Relaxed structures from a DFT study of these cases:
- an In vacancy with added H near the interface of amorphous Al2O3 on bixbyite In2O3(001)
- an In vacancy near the interface of amorphous Al2O3 on bixbyite In2O3(001)

They can include metastable forms and reference structures, such as a clean host or a free molecule. Learned potentials proposed many of the starting structures, and made any amorphous part.

A periodic cell (Al44HIn47O138, charge +1, net moment 1 μB), relaxed in r2SCAN:
230
Lattice="10.1571 0 0 0 10.1571 0 0 0 26.5713" pbc="T T T"
O 6.707 4.113 0.056
O 2.127 4.528 0.153
O 3.913 9.342 0.314
In 0.195 4.938 0.998
In 2.645 7.714 0.963
In 0.227 9.787 1.067
In 7.967 2.703 1.166
In 2.766 2.759 1.176
In 5.319 5.4 1.168
In 7.639 7.709 1.176
In 5.279 0.492 1.287
O 9.339 1.218 2.082
O 1.224 6.403 2.11
O 6.347 9.069 2.136
O 4.275 3.966 2.181
O 4.015 6.743 2.3
O 1.739 9.126 2.404
O 3.685 1.296 2.537
O 8.831 4.147 2.474
O 6.779 6.282 2.494
O 9.106 8.631 2.471
O 6.547 1.709 2.587
O 1.421 3.616 2.588
In 7.865 0.106 3.344
In 2.702 5.207 3.298
In 10.04 2.682 3.679
In 0.515 7.729 3.66
In 5.542 7.714 3.664
In 4.966 2.648 3.752
In 2.696 0.124 3.99
In 7.825 5.209 4.044
O 4.037 8.694 4.736
O 1.398 1.696 4.802
O 6.491 3.654 4.809
O 1.768 6.336 4.847
O 9.135 6.796 4.807
O 6.82 9.169 4.843
O 8.797 1.267 4.868
O 3.707 4.116 4.862
O 9.246 4.023 5.247
O 6.361 6.419 5.225
O 1.286 9.094 5.201
O 4.146 1.307 5.256
In 0.203 0.491 6.217
In 2.745 2.688 6.207
In 7.822 2.692 6.235
In 5.258 4.881 6.229
In 0.196 5.571 6.223
In 2.717 7.751 6.21
In 7.785 7.773 6.216
In 5.268 9.95 6.213
O 1.331 4.036 7.14
O 6.391 1.349 7.175
O 4.139 6.42 7.188
O 9.212 9.14 7.162
O 1.773 1.245 7.544
O 6.842 4.124 7.546
O 3.678 9.188 7.529
O 4.089 3.637 7.633
O 8.77 6.375 7.58
O 1.373 6.802 7.625
O 6.444 8.739 7.624
O 9.162 1.756 7.679
In 7.785 0.165 8.425
In 2.727 5.221 8.443
In 0.635 2.693 8.747
In 10.004 7.801 8.733
In 5.617 2.695 8.78
In 4.89 7.788 8.761
In 2.712 0.14 9.107
In 7.763 5.269 9.084
O 9.056 3.562 9.67
O 6.474 6.838 9.838
O 4.056 1.718 9.905
O 1.813 4.024 9.889
O 1.35 8.746 9.868
O 8.744 9.166 9.925
O 6.846 1.302 9.954
O 3.686 6.383 9.954
O 1.283 1.326 10.343
O 6.407 4.078 10.309
O 9.238 6.417 10.347
O 4.103 9.139 10.321
H 9.895 6.024 10.957
In 5.195 0.543 11.328
In 2.687 2.713 11.284
In 7.816 2.744 11.34
In 5.272 5.619 11.296
In 2.665 7.796 11.304
In 7.722 7.815 11.314
In 0.133 9.989 11.311
O 4.117 4.065 12.156
O 6.275 9.147 12.236
O 1.254 6.462 12.33
O 9.175 1.339 12.367
O 6.397 1.822 12.629
O 6.823 6.371 12.61
O 9.096 8.757 12.649
O 1.684 9.224 12.649
O 8.737 4.029 12.727
O 4.065 6.904 12.677
O 3.587 1.361 12.839
O 1.47 3.516 12.962
In 7.669 0.142 13.425
In 2.71 5.348 13.353
In 4.906 2.788 13.836
In 0.415 7.711 13.791
In 9.889 2.722 13.974
In 5.495 7.779 13.951
In 7.904 5.318 14.151
In 2.519 0.108 14.268
O 3.811 4.322 14.797
O 8.926 6.991 14.907
O 6.967 8.986 14.88
O 4.124 9.101 15.009
O 1.04 1.451 15.118
O 6.696 3.603 15.074
O 8.65 1.147 15.205
O 5.768 1.293 15.185
O 2.099 6.329 15.249
O 6.103 6.184 15.261
O 9.325 4.173 15.432
O 1.081 8.935 15.436
Al 7.223 2.037 15.785
Al 7.984 8.09 15.937
Al 4.731 0.219 16.076
Al 10.121 0.195 16.111
Al 5.999 4.76 16.238
O 3.316 1.235 16.331
Al 3.063 5.003 16.278
O 1.621 3.94 16.48
Al 1.692 7.386 16.651
Al 1.874 2.145 16.766
Al 0.066 4.818 16.783
O 9.103 9.082 16.929
O 4.611 4.12 17.137
O 0.164 6.548 17.27
O 7.018 7.647 17.347
O 7.437 4.9 17.382
O 5.611 9.998 17.527
O 0.575 1.128 17.558
O 7.305 2.116 17.553
O 3.017 6.271 17.591
O 1.421 8.595 17.991
Al 9.827 8.13 18.338
Al 7.998 3.524 18.419
O 9.767 3.999 18.405
Al 7.437 6.329 18.385
O 2.393 2.818 18.546
Al 5.847 8.446 18.472
Al 4.117 3.237 18.574
Al 6.513 0.881 18.699
O 4.168 8.228 18.966
O 5.928 6.515 19.247
Al 0.71 0.722 19.287
Al 3.771 6.42 19.281
Al 2.555 8.766 19.298
O 4.989 1.85 19.381
O 8.743 6.961 19.437
Al 1.067 3.593 19.484
O 6.813 9.437 19.569
O 9.719 9.519 19.633
O 6.896 3.953 19.716
O 4.177 4.588 19.702
O 2.407 0.29 19.783
O 7.689 1.47 20.026
O 2.162 7.258 20.117
O 0.255 2.182 20.232
Al 5.867 5.292 20.601
Al 8.208 9.876 20.646
O 1.79 4.715 20.658
Al 3.907 1.017 20.755
Al 6.473 2.577 20.896
O 4.348 6.339 21.204
Al 8.459 6.811 21.235
Al 1.505 6.315 21.441
O 3.069 2.425 21.537
Al 3.59 4.226 21.483
Al 9.279 2.295 21.646
O 5.534 1.206 21.713
O 5.406 3.929 21.782
O 7.178 5.751 21.753
O 7.864 8.411 21.791
O 3.708 9.484 21.761
O 9.116 0.557 22.049
O 9.95 6.149 21.959
O 7.758 3.017 22.071
Al 3.957 7.732 22.178
O 0.184 3.38 22.628
O 2.319 7.297 22.741
Al 1.883 2.79 22.92
O 1.458 0.914 22.97
Al 6.83 4.223 23.074
O 2.809 4.454 23.083
Al 2.911 10.124 23.191
Al 6.968 8.328 23.339
Al 10.12 0.043 23.402
Al 5.705 1.16 23.448
Al 9.878 4.968 23.385
O 5.221 7.821 23.477
O 0.061 8.53 23.944
O 6.895 10.028 24.001
O 4.099 0.864 24.127
O 6.176 2.699 24.126
O 8.316 4.7 24.127
O 5.915 5.334 24.25
O 0.853 5.801 24.499
O 7.869 7.324 24.453
Al 1.716 7.592 24.478
O 2.53 9.223 24.611
O 1.744 2.975 24.697
O 9.486 1.021 24.804
Al 2.471 4.762 24.94
Al 4.911 6.664 24.864
O 3.183 6.657 25.257
Al 7.903 0.384 25.391
Al 7.429 5.689 25.364
Al 9.394 7.752 25.388
Al 0.507 2.152 25.599
O 4.297 4.376 25.593
Al 3.244 0.357 25.739
Al 5.535 3.008 25.725
O 6.027 6.798 26.3
O 0.882 7.993 26.284
O 8.576 9.158 26.319
O 6.883 1.349 26.424
O 1.62 1.047 26.546
O 4.28 1.868 26.467
O 8.8 6.315 26.535
O 9.675 3.2 26.555

A periodic cell (Al44HIn47O138, charge +1, net moment 1 μB), relaxed in r2SCAN:
230
Lattice="10.1571 0 0 0 10.1571 0 0 0 26.5713" pbc="T T T"
O 6.695 4.115 0.051
O 2.115 4.523 0.151
O 3.896 9.337 0.308
In 0.177 4.932 0.999
In 2.627 7.714 0.966
In 0.209 9.79 1.063
In 7.949 2.702 1.161
In 2.748 2.753 1.177
In 5.299 5.394 1.165
In 7.621 7.706 1.173
In 5.255 0.488 1.288
O 9.316 1.218 2.063
O 1.207 6.401 2.097
O 6.324 9.063 2.125
O 4.255 3.959 2.175
O 3.994 6.736 2.294
O 1.717 9.125 2.397
O 3.657 1.287 2.532
O 8.81 4.146 2.459
O 6.756 6.278 2.481
O 9.085 8.636 2.455
O 6.519 1.704 2.575
O 1.394 3.61 2.578
In 7.837 0.1 3.334
In 2.678 5.199 3.292
In 0.485 7.725 3.646
In 10.014 2.671 3.67
In 5.511 7.709 3.654
In 4.931 2.636 3.752
In 2.661 0.123 3.991
In 7.792 5.197 4.028
O 4.002 8.688 4.726
O 8.768 1.255 4.841
O 1.366 1.689 4.8
O 6.46 3.643 4.787
O 1.733 6.329 4.829
O 9.098 6.788 4.762
O 6.787 9.16 4.83
O 3.665 4.1 4.853
O 9.214 4.008 5.22
O 6.318 6.407 5.202
O 1.247 9.089 5.192
O 4.104 1.299 5.255
In 0.169 0.486 6.223
In 2.693 2.678 6.221
In 7.796 2.68 6.218
In 5.221 4.87 6.21
In 0.16 5.558 6.193
In 2.673 7.743 6.191
In 7.748 7.754 6.192
In 5.229 9.94 6.2
O 1.274 4.03 7.137
O 6.352 1.338 7.151
O 4.091 6.408 7.163
O 9.183 9.103 7.158
O 6.797 4.107 7.51
O 8.726 6.335 7.492
O 3.625 9.186 7.52
O 1.718 1.26 7.569
O 9.134 1.709 7.624
O 4.055 3.63 7.609
O 1.342 6.793 7.604
O 6.402 8.727 7.608
In 7.76 0.155 8.378
In 2.684 5.202 8.424
In 5.583 2.688 8.746
In 4.819 7.777 8.719
In 9.962 7.752 8.705
In 0.517 2.732 8.783
In 7.765 5.213 9.046
In 2.654 0.139 9.098
O 9.015 3.618 9.715
O 6.369 6.791 9.775
O 6.82 1.271 9.924
O 4.025 1.694 9.881
O 1.859 3.966 9.858
O 3.629 6.374 9.944
O 1.311 8.717 9.873
O 8.685 9.166 9.928
O 9.097 6.47 10.227
O 6.343 4.048 10.279
O 4.071 9.129 10.322
O 1.224 1.31 10.37
In 5.231 5.58 11.246
In 7.564 7.8 11.198
In 5.186 0.543 11.263
In 2.665 2.685 11.265
In 7.844 2.738 11.251
In 2.651 7.775 11.303
In 0.125 9.93 11.302
H 9.787 7.409 11.824
O 4.098 4.042 12.16
O 6.311 9.182 12.232
O 9.372 8.144 12.337
O 9.097 1.118 12.444
O 1.325 6.432 12.393
O 6.346 1.889 12.549
O 6.796 6.348 12.582
O 4.08 6.896 12.668
O 1.664 9.204 12.697
O 8.667 3.877 12.805
O 3.598 1.366 12.852
O 1.466 3.459 12.979
In 2.75 5.295 13.34
In 7.44 0.313 13.533
In 4.914 2.814 13.822
In 5.521 7.741 13.928
In 9.89 2.67 14.001
In 0.602 7.601 13.967
In 7.933 5.316 14.115
In 2.547 0.116 14.259
O 3.866 4.37 14.818
O 7.06 8.916 14.808
O 8.992 6.958 14.928
O 4.188 9.129 14.982
O 5.897 1.241 15.12
O 1.071 1.44 15.138
O 6.674 3.607 15.094
O 8.677 1.165 15.267
O 6.176 6.206 15.268
O 2.103 6.363 15.277
O 9.318 4.147 15.461
O 1.151 8.955 15.508
Al 7.274 2.095 15.829
Al 8.024 8.053 15.936
Al 4.78 0.248 16.048
Al 10.151 0.193 16.139
Al 6.014 4.785 16.244
O 3.396 1.31 16.29
Al 3.086 5.011 16.296
O 1.641 3.951 16.474
Al 1.734 7.377 16.74
Al 1.911 2.154 16.767
Al 0.072 4.813 16.794
O 9.128 9.066 16.931
O 4.629 4.146 17.156
O 0.191 6.541 17.303
O 7.448 4.917 17.398
O 7.028 7.665 17.351
O 5.638 10.028 17.511
O 0.62 1.125 17.571
O 7.302 2.147 17.583
O 3.049 6.284 17.607
O 1.427 8.593 18.053
Al 8.009 3.549 18.446
O 9.78 3.999 18.416
Al 7.43 6.347 18.398
Al 9.83 8.133 18.363
O 2.412 2.831 18.543
Al 5.854 8.476 18.461
Al 4.134 3.254 18.588
Al 6.518 0.901 18.715
O 4.18 8.256 18.963
O 5.914 6.518 19.245
Al 0.718 0.721 19.302
Al 3.814 6.438 19.303
Al 2.573 8.775 19.35
O 4.995 1.86 19.388
O 8.738 6.972 19.448
Al 1.08 3.591 19.493
O 6.811 9.454 19.57
O 9.714 9.529 19.643
O 6.9 3.967 19.734
O 4.184 4.598 19.72
O 2.416 0.305 19.799
O 7.694 1.482 20.039
O 2.2 7.253 20.144
O 0.261 2.183 20.238
Al 5.874 5.301 20.621
O 1.796 4.713 20.663
Al 8.204 9.884 20.659
Al 3.914 1.026 20.766
Al 6.476 2.587 20.913
O 4.374 6.354 21.218
Al 8.465 6.82 21.251
O 3.072 2.43 21.543
Al 3.595 4.224 21.493
Al 1.516 6.306 21.459
O 5.536 1.209 21.717
Al 9.279 2.299 21.652
O 5.409 3.933 21.793
O 7.186 5.759 21.761
O 7.857 8.419 21.793
O 3.705 9.484 21.76
O 9.955 6.151 21.962
O 9.113 0.561 22.053
O 7.76 3.022 22.084
Al 3.958 7.735 22.194
O 0.183 3.385 22.627
O 2.321 7.298 22.751
Al 1.878 2.793 22.923
O 1.452 0.916 22.961
Al 6.826 4.221 23.093
O 2.804 4.461 23.083
Al 2.902 10.124 23.19
Al 6.962 8.331 23.345
Al 10.116 0.043 23.407
Al 9.872 4.969 23.391
Al 5.698 1.16 23.454
O 5.216 7.832 23.49
O 0.052 8.529 23.938
O 6.89 10.032 23.999
O 4.091 0.864 24.123
O 6.165 2.702 24.126
O 8.312 4.701 24.134
O 5.908 5.339 24.251
O 7.862 7.323 24.449
O 0.85 5.799 24.498
Al 1.708 7.593 24.487
O 2.517 9.227 24.608
O 1.738 2.975 24.694
O 9.478 1.024 24.801
Al 2.465 4.764 24.945
Al 4.905 6.666 24.869
O 3.177 6.655 25.258
Al 7.894 0.39 25.391
Al 7.418 5.689 25.37
Al 9.383 7.754 25.388
Al 0.497 2.156 25.598
O 4.285 4.368 25.597
Al 3.23 0.357 25.739
Al 5.528 2.997 25.732
O 6.018 6.798 26.301
O 0.872 7.992 26.274
O 8.563 9.161 26.312
O 6.863 1.358 26.41
O 1.606 1.046 26.541
O 4.264 1.862 26.463
O 9.658 3.204 26.543
O 8.789 6.318 26.532

A periodic cell (Al44HIn47O138, charge +2), relaxed in r2SCAN:
230
Lattice="10.1571 0 0 0 10.1571 0 0 0 26.5713" pbc="T T T"
O 9.723 3.255 0.018
O 2.8 4.394 0.018
O 6.633 4.046 0.126
O 3.91 9.298 0.307
In 2.647 7.711 0.974
In 10.151 4.981 1.091
In 0.213 9.761 1.066
In 7.944 2.658 1.183
In 5.331 5.366 1.224
In 7.6 7.703 1.173
In 5.285 0.43 1.309
In 2.785 2.59 1.278
O 1.236 6.338 2.023
O 9.338 1.204 2.055
O 4.279 3.899 2.235
O 6.337 9.033 2.165
O 4.003 6.704 2.307
O 1.381 3.63 2.434
O 1.728 9.09 2.406
O 8.775 4.115 2.501
O 6.789 6.264 2.517
O 9.104 8.599 2.46
O 3.711 1.199 2.583
O 6.545 1.66 2.598
In 2.721 5.157 3.304
In 7.869 0.069 3.37
In 10.042 2.655 3.674
In 0.512 7.703 3.661
In 5.547 7.681 3.704
In 4.983 2.601 3.805
In 2.695 0.076 4.041
In 7.809 5.19 4.094
O 8.809 1.249 4.841
O 1.414 1.697 4.767
O 6.498 3.624 4.828
O 1.761 6.315 4.804
O 9.137 6.772 4.804
O 4.035 8.655 4.75
O 3.693 4.081 4.884
O 6.822 9.135 4.861
O 9.265 3.999 5.231
O 6.361 6.391 5.25
O 1.279 9.069 5.207
O 4.137 1.274 5.284
In 0.206 0.476 6.232
In 2.732 2.666 6.247
In 0.198 5.548 6.236
In 2.721 7.725 6.226
In 7.794 7.741 6.248
In 5.274 9.928 6.243
In 7.84 2.671 6.26
In 5.263 4.85 6.261
O 6.392 1.334 7.177
O 1.319 4.023 7.162
O 4.144 6.401 7.193
O 9.225 9.095 7.163
O 6.849 4.108 7.549
O 3.683 9.17 7.539
O 1.763 1.246 7.557
O 9.185 1.687 7.617
O 4.093 3.616 7.642
O 8.788 6.341 7.586
O 1.386 6.783 7.619
O 6.456 8.72 7.638
In 7.805 0.155 8.417
In 2.741 5.199 8.45
In 10.023 7.786 8.738
In 0.548 2.715 8.798
In 5.622 2.684 8.798
In 4.912 7.768 8.773
In 2.728 0.16 9.11
In 7.835 5.196 9.119
O 9.045 3.572 9.719
O 6.506 6.808 9.845
O 6.84 1.263 9.946
O 4.054 1.72 9.938
O 1.881 3.981 9.885
O 1.375 8.746 9.865
O 8.768 9.175 9.928
O 3.701 6.373 9.958
O 1.29 1.326 10.347
O 6.385 4.056 10.317
O 4.128 9.132 10.321
O 9.267 6.46 10.363
H 9.918 6.031 10.954
In 5.223 0.54 11.325
In 7.886 2.742 11.28
In 5.292 5.607 11.294
In 2.693 7.795 11.304
In 7.748 7.816 11.3
In 0.162 9.987 11.301
In 2.665 2.702 11.364
O 4.173 4.056 12.198
O 6.312 9.145 12.238
O 1.293 6.488 12.331
O 9.241 1.353 12.363
O 6.468 1.82 12.604
O 6.844 6.375 12.617
O 1.718 9.244 12.647
O 8.715 4.017 12.75
O 4.082 6.891 12.68
O 9.124 8.768 12.654
O 3.682 1.323 12.849
O 1.623 3.505 13.036
In 7.722 0.176 13.415
In 2.715 5.303 13.367
In 4.97 2.806 13.801
In 0.467 7.73 13.784
In 10.028 2.791 13.9
In 5.499 7.82 13.922
In 7.945 5.322 14.156
In 2.54 0.138 14.267
O 4.097 4.54 14.867
O 8.944 7.031 14.883
O 6.978 9.023 14.865
O 6.72 3.625 15.043
O 4.141 9.124 15.015
O 1.05 1.448 15.125
O 8.674 1.155 15.2
O 5.8 1.325 15.179
O 2.087 6.323 15.24
O 6.22 6.276 15.261
O 9.363 4.193 15.413
O 1.101 8.94 15.439
Al 7.269 2.068 15.776
Al 7.963 8.098 15.928
Al 10.112 0.211 16.099
Al 4.75 0.256 16.064
Al 5.864 4.773 16.107
O 3.336 1.277 16.316
Al 3.084 5.043 16.29
O 1.66 3.951 16.443
Al 1.692 7.42 16.631
Al 1.873 2.15 16.76
Al 0.099 4.835 16.768
O 9.094 9.083 16.914
O 4.59 4.125 17.17
O 0.165 6.565 17.243
O 7.363 4.918 17.328
O 6.979 7.686 17.337
O 5.613 10.048 17.525
O 0.57 1.136 17.55
O 7.327 2.132 17.552
O 3.032 6.32 17.577
O 1.4 8.61 17.987
Al 7.372 6.334 18.344
Al 9.807 8.139 18.324
Al 7.967 3.587 18.372
O 9.756 4.026 18.372
O 2.366 2.831 18.541
Al 5.829 8.5 18.462
Al 4.093 3.242 18.584
Al 6.524 0.918 18.701
O 4.159 8.276 18.967
O 5.877 6.523 19.229
Al 0.688 0.731 19.276
Al 3.799 6.455 19.27
Al 2.536 8.784 19.288
O 4.985 1.872 19.393
O 8.697 6.962 19.401
Al 1.033 3.6 19.473
O 6.806 9.468 19.562
O 9.7 9.524 19.628
O 6.897 3.973 19.716
O 4.15 4.603 19.701
O 2.385 0.306 19.778
O 7.684 1.489 20.069
O 2.157 7.272 20.101
O 0.22 2.192 20.215
O 1.756 4.723 20.649
Al 5.849 5.306 20.599
Al 8.197 9.883 20.646
Al 3.883 1.023 20.748
Al 6.437 2.598 20.901
O 4.336 6.362 21.199
Al 8.429 6.819 21.204
Al 3.56 4.229 21.443
Al 1.471 6.333 21.403
O 3.031 2.43 21.525
Al 9.2 2.301 21.6
O 5.495 1.222 21.72
O 7.156 5.769 21.747
O 5.371 3.946 21.777
O 7.845 8.421 21.777
O 3.672 9.497 21.76
O 9.921 6.166 21.948
O 9.102 0.566 22.052
O 7.695 3.016 22.116
Al 3.924 7.745 22.17
O 0.135 3.384 22.589
O 2.279 7.296 22.724
Al 1.828 2.794 22.889
O 1.441 0.94 23.012
O 2.795 4.454 23.043
Al 6.768 4.251 23.097
Al 2.895 10.142 23.19
Al 6.939 8.352 23.315
Al 10.096 0.071 23.406
Al 5.676 1.188 23.448
Al 9.829 4.964 23.353
O 5.193 7.853 23.474
O 0.048 8.555 23.949
O 6.877 10.053 23.99
O 4.078 0.869 24.14
O 8.292 4.713 24.134
O 6.077 2.732 24.166
O 5.898 5.354 24.273
O 7.851 7.372 24.448
O 0.82 5.782 24.504
Al 1.692 7.615 24.457
O 2.528 9.216 24.602
O 1.672 3.061 24.683
O 9.466 1.045 24.826
Al 2.414 4.823 24.772
Al 4.904 6.678 24.848
O 3.155 6.619 25.18
Al 7.387 5.755 25.297
Al 7.883 0.384 25.383
Al 9.374 7.782 25.385
Al 0.499 2.17 25.602
Al 3.25 0.322 25.734
Al 5.515 2.927 25.805
O 4.114 4.372 25.82
O 6 6.792 26.32
O 0.872 7.987 26.274
O 8.557 9.168 26.326
O 6.859 1.345 26.417
O 1.623 1.054 26.537
O 4.27 1.79 26.503
O 8.759 6.326 26.524

A periodic cell (Al44HIn47O138, charge +2), relaxed in r2SCAN:
230
Lattice="10.1571 0 0 0 10.1571 0 0 0 26.5713" pbc="T T T"
O 9.716 3.257 0.008
O 2.798 4.401 0.018
O 6.633 4.054 0.119
O 3.901 9.3 0.3
In 2.637 7.713 0.964
In 10.139 4.98 1.084
In 0.202 9.771 1.058
In 7.934 2.662 1.179
In 5.317 5.365 1.216
In 7.585 7.706 1.167
In 5.268 0.433 1.307
In 2.774 2.593 1.271
O 9.324 1.209 2.049
O 1.226 6.339 2.006
O 4.267 3.898 2.229
O 6.318 9.033 2.156
O 3.987 6.702 2.296
O 1.364 3.628 2.426
O 9.086 8.611 2.442
O 1.712 9.09 2.394
O 8.758 4.119 2.489
O 6.769 6.268 2.504
O 3.69 1.198 2.576
O 6.527 1.662 2.59
In 2.703 5.156 3.293
In 7.846 0.068 3.361
In 0.484 7.698 3.636
In 10.02 2.654 3.667
In 5.514 7.682 3.691
In 4.957 2.597 3.801
In 2.664 0.076 4.031
In 7.776 5.189 4.079
O 3.998 8.653 4.74
O 8.78 1.243 4.834
O 1.383 1.689 4.76
O 6.467 3.625 4.817
O 1.726 6.31 4.782
O 9.099 6.775 4.756
O 6.787 9.135 4.847
O 3.661 4.074 4.872
O 9.231 3.99 5.208
O 6.315 6.387 5.23
O 1.236 9.066 5.187
O 4.101 1.271 5.276
In 0.166 0.462 6.224
In 2.695 2.661 6.239
In 7.805 2.673 6.246
In 0.158 5.544 6.204
In 2.664 7.721 6.204
In 7.753 7.738 6.223
In 5.234 9.922 6.23
In 5.225 4.85 6.252
O 1.274 4.014 7.138
O 6.354 1.331 7.157
O 4.079 6.392 7.165
O 9.182 9.083 7.169
O 1.718 1.235 7.549
O 6.808 4.098 7.54
O 8.727 6.303 7.487
O 3.621 9.17 7.521
O 9.143 1.684 7.604
O 4.052 3.617 7.627
O 1.33 6.78 7.597
O 6.404 8.713 7.625
In 7.758 0.157 8.395
In 2.674 5.194 8.43
In 9.947 7.736 8.745
In 4.813 7.763 8.73
In 0.517 2.697 8.782
In 5.577 2.684 8.781
In 2.661 0.137 9.106
In 7.809 5.2 9.095
O 9.009 3.54 9.704
O 6.344 6.769 9.783
O 6.793 1.266 9.928
O 4.001 1.699 9.906
O 1.859 3.941 9.855
O 3.616 6.358 9.945
O 1.322 8.713 9.869
O 8.691 9.223 9.938
O 9.067 6.504 10.237
O 6.366 4.043 10.3
O 4.081 9.121 10.32
O 1.226 1.298 10.353
In 7.579 7.802 11.174
In 5.174 0.543 11.292
In 2.615 2.663 11.342
In 7.862 2.709 11.264
In 5.228 5.566 11.258
In 2.664 7.784 11.307
In 0.129 9.931 11.304
H 9.777 7.418 11.817
O 4.125 4.016 12.152
O 6.328 9.179 12.228
O 9.38 8.157 12.343
O 9.121 1.135 12.434
O 1.341 6.458 12.37
O 6.368 1.884 12.556
O 6.784 6.362 12.591
O 4.066 6.868 12.677
O 1.682 9.216 12.695
O 8.645 3.88 12.808
O 3.666 1.312 12.851
O 1.535 3.451 12.992
In 2.697 5.216 13.327
In 7.475 0.322 13.533
In 4.929 2.817 13.825
In 9.993 2.725 13.947
In 5.514 7.763 13.914
In 0.612 7.612 13.96
In 7.946 5.321 14.12
In 2.558 0.128 14.265
O 3.957 4.449 14.817
O 7.06 8.93 14.803
O 8.997 6.969 14.923
O 4.199 9.14 14.992
O 5.922 1.266 15.125
O 1.082 1.434 15.145
O 6.692 3.63 15.086
O 8.699 1.176 15.252
O 6.202 6.244 15.269
O 2.079 6.358 15.26
O 9.34 4.156 15.448
O 1.159 8.955 15.505
Al 7.312 2.12 15.818
Al 8.023 8.064 15.928
Al 4.799 0.272 16.041
Al 10.149 0.211 16.127
Al 5.986 4.798 16.213
O 3.414 1.335 16.284
Al 3.098 5.036 16.278
O 1.664 3.962 16.461
Al 1.735 7.401 16.716
Al 1.914 2.159 16.754
Al 0.095 4.831 16.776
O 9.129 9.075 16.922
O 4.627 4.157 17.155
O 0.197 6.557 17.296
O 7.016 7.689 17.342
O 7.429 4.937 17.382
O 5.646 10.065 17.513
O 0.618 1.138 17.566
O 7.331 2.164 17.582
O 3.066 6.317 17.581
O 1.426 8.611 18.039
Al 9.833 8.144 18.349
Al 8.01 3.587 18.427
O 9.784 4.023 18.399
Al 7.415 6.364 18.383
Al 5.856 8.516 18.449
O 2.409 2.837 18.54
Al 4.129 3.262 18.573
Al 6.537 0.932 18.711
O 4.188 8.284 18.961
O 5.903 6.53 19.24
Al 0.715 0.733 19.29
Al 3.835 6.46 19.276
Al 2.575 8.793 19.328
O 5.008 1.886 19.393
O 8.727 6.983 19.436
Al 1.07 3.598 19.476
O 6.822 9.482 19.563
O 9.716 9.537 19.64
O 6.917 3.984 19.741
O 4.179 4.612 19.702
O 2.415 0.32 19.79
O 7.706 1.505 20.073
O 2.204 7.27 20.124
O 0.25 2.193 20.226
Al 5.872 5.316 20.616
Al 3.902 1.04 20.75
O 1.784 4.724 20.653
Al 8.211 9.892 20.653
Al 6.454 2.607 20.914
O 4.365 6.363 21.211
Al 8.449 6.832 21.233
Al 3.579 4.236 21.447
Al 1.492 6.328 21.414
O 3.05 2.439 21.532
Al 9.218 2.307 21.606
O 5.51 1.226 21.719
O 5.387 3.951 21.786
O 7.176 5.777 21.764
O 7.852 8.433 21.785
O 3.685 9.495 21.758
O 9.942 6.168 21.959
O 9.111 0.573 22.056
O 7.711 3.018 22.129
Al 3.935 7.745 22.176
O 0.148 3.392 22.593
O 2.291 7.297 22.732
Al 1.841 2.8 22.891
O 1.448 0.945 23.005
O 2.806 4.462 23.046
Al 6.778 4.252 23.109
Al 2.899 10.143 23.184
Al 6.941 8.358 23.32
Al 10.104 0.074 23.408
Al 5.679 1.191 23.45
Al 9.837 4.966 23.363
O 5.197 7.861 23.481
O 0.048 8.556 23.942
O 6.878 10.06 23.989
O 4.08 0.871 24.134
O 8.299 4.715 24.144
O 6.078 2.736 24.165
O 5.901 5.359 24.273
O 7.852 7.373 24.446
O 0.826 5.784 24.51
Al 1.692 7.619 24.46
O 2.524 9.223 24.597
O 1.68 3.064 24.683
O 9.469 1.05 24.822
Al 2.419 4.829 24.776
Al 4.906 6.684 24.85
O 3.158 6.628 25.187
Al 7.387 5.756 25.303
Al 7.883 0.394 25.38
Al 9.371 7.788 25.383
Al 0.498 2.176 25.597
Al 3.245 0.328 25.729
Al 5.521 2.922 25.808
O 4.116 4.377 25.828
O 5.999 6.797 26.319
O 0.867 7.995 26.265
O 8.551 9.176 26.318
O 6.85 1.356 26.407
O 1.617 1.058 26.532
O 4.264 1.792 26.498
O 8.755 6.333 26.523
